Relaxed point defects in Ca5Al2 (Ibam)

Each is one defect in a periodic cell, named by the atoms that it adds and removes. Nearby atoms may have rearranged, and its site needn't be the most stable one. Unless it was free, the lattice is the bulk crystal's, which may come from another functional.

One interstitial H atom (Al12Ca30H), relaxed in r2SCAN with the lattice free:
43
Lattice="7.8822 0.0064 0.0015 -11.8148 7.9378 10.7121 23.6338 -15.9046 0.026" pbc="T T T"
Al 21.728 -9.919 0.049
Al 5.906 -1.972 0.011
Ca 23.718 -12.214 1.811
Ca 19.734 -11.679 1.806
H 21.27 -9.937 1.772
Ca 19.814 -8.029 1.796
Ca 11.848 -4.292 1.786
Ca 7.918 -3.704 1.788
Ca 0.042 -0.002 1.773
Ca 16.95 -6.7 3.462
Ca 5.134 -1.327 3.483
Al -1.974 1.959 3.539
Al 17.698 -9.952 3.578
Al 13.848 -6.047 3.581
Al 9.905 -1.957 3.572
Ca 2.787 1.305 3.573
Ca 14.585 -9.313 3.737
Ca 7.842 -0.005 5.343
Ca 19.71 -11.694 5.387
Ca 19.662 -7.962 5.376
Ca 11.855 -4.297 5.36
Ca 7.919 -3.744 5.364
Ca 0.033 3.664 5.362
Ca 2.822 -1.292 6.853
Al 21.718 -9.928 7.147
Ca 14.599 -6.676 7.11
Al 2.032 1.918 7.15
Ca 16.95 -9.285 7.21
Al 9.834 -6.012 7.18
Al 5.892 -1.979 7.179
Ca 5.151 1.31 7.223
Ca 11.86 -7.958 8.943
Ca 11.847 -4.256 8.941
Ca 7.87 -3.77 8.935
Ca 0.067 -0.022 8.914
Ca 0.03 3.685 8.926
Ca -3.9 4.261 8.928
Ca 16.97 -6.665 10.733
Al 13.855 -6.024 10.715
Ca 5.196 -1.309 10.692
Ca 2.808 1.352 10.67
Al -1.952 1.917 10.705
Ca -9.024 6.611 10.713

One Al vacancy (Al15Ca40), relaxed in r2SCAN:
55
Lattice="7.8725 0 -7.1359 15.7451 0 0 15.7451 -15.9476 -14.2719" pbc="T T T"
Ca 26.358 -14.62 -17.852
Al 29.472 -13.994 -17.85
Ca 34.23 -14.62 -17.828
Al 21.6 -13.994 -17.829
Ca 31.462 -12.304 -16.069
Ca 23.607 -12.223 -16.055
Ca 19.75 -11.715 -16.08
Ca 27.581 -11.674 -16.053
Ca 20.868 -14.619 -14.272
Ca 28.698 -14.645 -14.272
Al 25.603 -13.983 -14.272
Al 17.755 -13.948 -14.272
Al 21.69 -9.928 -14.272
Al 29.649 -9.939 -14.272
Ca 17.083 -9.622 -14.272
Ca 24.803 -9.278 -14.272
Ca 15.717 -12.304 -12.475
Ca 23.607 -12.223 -12.489
Ca 19.75 -11.715 -12.464
Ca 27.581 -11.674 -12.491
Ca 27.641 -7.962 -12.53
Ca 19.754 -8.026 -12.426
Ca 24.803 -6.669 -11.015
Ca 14.633 -9.3 -10.806
Al 17.727 -9.907 -10.726
Al 25.599 -9.907 -10.682
Al 13.839 -6.012 -10.698
Al 21.711 -6.012 -10.71
Ca 22.505 -9.3 -10.602
Ca 16.93 -6.669 -10.393
Ca 11.881 -8.026 -8.981
Ca 23.479 -3.646 -8.993
Ca 19.769 -7.962 -8.878
Ca 19.702 -4.259 -8.905
Ca 11.801 -4.239 -8.936
Ca 15.711 -3.681 -8.903
Ca 22.721 -6.786 -7.136
Ca 14.567 -6.661 -7.136
Al 17.674 -6.014 -7.136
Al 13.7 -1.955 -7.136
Al 21.568 -1.934 -7.136
Ca 10.626 -1.25 -7.136
Ca 18.474 -1.323 -7.136
Ca 19.702 -4.259 -5.366
Ca 15.711 -3.681 -5.369
Ca 7.846 -0.001 -5.354
Ca 11.801 -4.239 -5.336
Ca 7.734 -3.646 -5.279
Ca 15.722 -0.001 -5.342
Al 9.862 -1.985 -3.597
Ca 5.077 -1.29 -3.556
Ca 12.949 -1.29 -3.58
Al 17.734 -1.985 -3.539
Ca 7.85 -0.001 -1.794
Ca 15.718 -0.001 -1.782

One interstitial N atom (Al16Ca40N, net moment 1 μB), relaxed in r2SCAN with the lattice free:
57
Lattice="7.8439 -15.9345 0 0.0245 15.9467 7.1109 -0.0491 -31.8934 0" pbc="T T T"
Ca 3.863 -11.531 1.686
Ca 3.925 -8.049 1.702
Ca 7.812 -31.86 1.773
Ca 7.778 -28.17 1.765
Ca 3.899 -27.603 1.778
Ca 3.886 -23.905 1.756
Ca 3.931 -20.187 1.756
Ca 0 -19.615 1.782
Ca 7.833 -19.648 1.763
Ca 7.837 -12.197 1.786
Ca 3.933 -4.249 1.788
Ca 0.012 0.019 1.776
Ca 6.69 -25.165 3.435
Al 1.866 -25.858 3.457
Ca 1.174 -22.581 3.55
Al 5.917 -21.939 3.539
Ca 5.073 -17.229 3.541
Ca 2.736 -14.569 3.497
Al 5.841 -13.974 3.539
Ca 1.199 -6.634 3.55
Al 2.001 -1.93 3.542
Ca 5.049 -33.176 3.558
Al 5.817 -29.921 3.56
Al 1.976 -17.877 3.557
Al 1.89 -9.911 3.642
Al 5.942 -5.992 3.56
Ca 2.76 1.378 3.602
Ca 6.715 -9.219 3.664
Ca 7.809 -35.594 5.336
Ca 7.812 -28.143 5.313
Ca 3.909 -20.195 5.312
Ca -0.013 -15.928 5.323
Ca 7.837 -15.914 5.326
Ca 7.802 -12.223 5.334
Ca 3.924 -11.656 5.321
Ca 3.911 -7.959 5.343
Ca 3.956 -4.24 5.343
Ca 0.025 -3.669 5.317
Ca 3.838 -27.478 5.413
Ca 3.9 -23.996 5.397
Al 5.803 -25.791 7.105
Ca 6.631 -22.441 7.105
Al 5.846 -17.896 7.105
Ca 2.727 -17.263 7.105
Ca 5.05 -14.621 7.105
Al 1.96 -13.972 7.105
Al 5.99 -9.941 7.105
Ca 1.015 -9.199 7.105
Ca 6.818 -6.786 7.105
Al 1.916 -5.974 7.105
Al 5.874 -1.91 7.105
Ca 2.774 -1.269 7.105
Ca 5.116 1.368 7.105
Al 1.99 2 7.105
N 3.906 6.162 7.105
Ca 1.509 6.497 7.105
Al 1.991 9.965 7.105
